Relaxed crystal structures

LaWB4 (Cmmm), relaxed in r2SCAN:
{"group": "Cmmm", "cell": {"a": 7.619, "b": 9.757, "c": 3.747}, "sites": [["La", "4i", 0, 0.3021, 0], ["W", "4g", 0.1642, 0, 0], ["B", "4h", 0.3625, 0, 0.5], ["B", "4j", 0, 0.0893, 0.5], ["B", "8q", 0.2202, 0.1541, 0.5]]}

LaWB4 (Pbam), relaxed in PBEsol:
{"group": "Pbam", "cell": {"a": 6.145, "b": 11.903, "c": 3.712}, "sites": [["La", "4g", 0.1238, 0.1508, 0], ["W", "4g", 0.1269, 0.4175, 0], ["B", "4h", 0.2779, 0.3171, 0.5], ["B", "4h", 0.3596, 0.4672, 0.5], ["B", "4h", 0.3888, 0.0454, 0.5], ["B", "4h", 0.476, 0.1888, 0.5]]}

LaLuWB6 (Pbam), relaxed in r2SCAN:
{"group": "Pbam", "cell": {"a": 9.36, "b": 11.897, "c": 3.66}, "sites": [["La", "4g", 0.8216, 0.0845, 0], ["Lu", "4g", 0.4446, 0.1295, 0], ["W", "4g", 0.142, 0.1828, 0], ["B", "4h", 0.0565, 0.0718, 0.5], ["B", "4h", 0.2551, 0.0854, 0.5], ["B", "4h", 0.2958, 0.2349, 0.5], ["B", "4h", 0.1287, 0.3159, 0.5], ["B", "4h", 0.4825, 0.2842, 0.5], ["B", "4h", 0.0925, 0.4753, 0.5]]}

La3YW4B16 (Pm), relaxed in r2SCAN:
{"group": "Pm", "cell": {"a": 6.149, "b": 3.719, "c": 11.902, "beta": 89.78}, "sites": [["Y", "1a", 0.1254, 0, 0.149], ["La", "1a", 0.8757, 0, 0.85], ["La", "1a", 0.3756, 0, 0.6503], ["La", "1a", 0.625, 0, 0.3481], ["W", "1a", 0.1272, 0, 0.4148], ["W", "1a", 0.8742, 0, 0.5806], ["W", "1a", 0.372, 0, 0.9202], ["W", "1a", 0.6257, 0, 0.084], ["B", "1b", 0.2784, 0.5, 0.3127], ["B", "1b", 0.7234, 0.5, 0.6817], ["B", "1b", 0.2233, 0.5, 0.8196], ["B", "1b", 0.7835, 0.5, 0.183], ["B", "1b", 0.3589, 0.5, 0.4651], ["B", "1b", 0.6415, 0.5, 0.5311], ["B", "1b", 0.1384, 0.5, 0.9713], ["B", "1b", 0.8625, 0.5, 0.0346], ["B", "1b", 0.3853, 0.5, 0.0486], ["B", "1b", 0.61, 0.5, 0.957], ["B", "1b", 0.1117, 0.5, 0.5433], ["B", "1b", 0.8906, 0.5, 0.4522], ["B", "1b", 0.4722, 0.5, 0.1898], ["B", "1b", 0.5233, 0.5, 0.8133], ["B", "1b", 0.0233, 0.5, 0.6871], ["B", "1b", 0.9778, 0.5, 0.3064]]}

LaWB4 (Pbam), relaxed in r2SCAN:
{"group": "Pbam", "cell": {"a": 6.188, "b": 24.002, "c": 3.748}, "sites": [["La", "4g", 1.0031, 0.2005, 0], ["La", "4g", 0.7545, 0.0496, 0], ["W", "4g", 0.5043, 0.1661, 0], ["W", "4g", 0.2543, 0.0841, 0], ["B", "4h", 0.6557, 0.2159, 0.5], ["B", "4h", 0.1049, 0.0345, 0.5], ["B", "4h", 0.7375, 0.1413, 0.5], ["B", "4h", 0.0211, 0.1086, 0.5], ["B", "4h", 0.2685, 0.1477, 0.5], ["B", "4h", 0.4903, 0.1027, 0.5], ["B", "4h", 0.3554, 0.219, 0.5], ["B", "4h", 0.4036, 0.0315, 0.5]]}

LaWB4 (P6/mmm), relaxed in r2SCAN:
{"group": "P6/mmm", "cell": {"a": 3.114, "c": 7.701}, "sites": [["W", "1a", 0, 0, 0], ["La", "1b", 0, 0, 0.5], ["B", "4h", "1/3", "2/3", 0.2087]]}
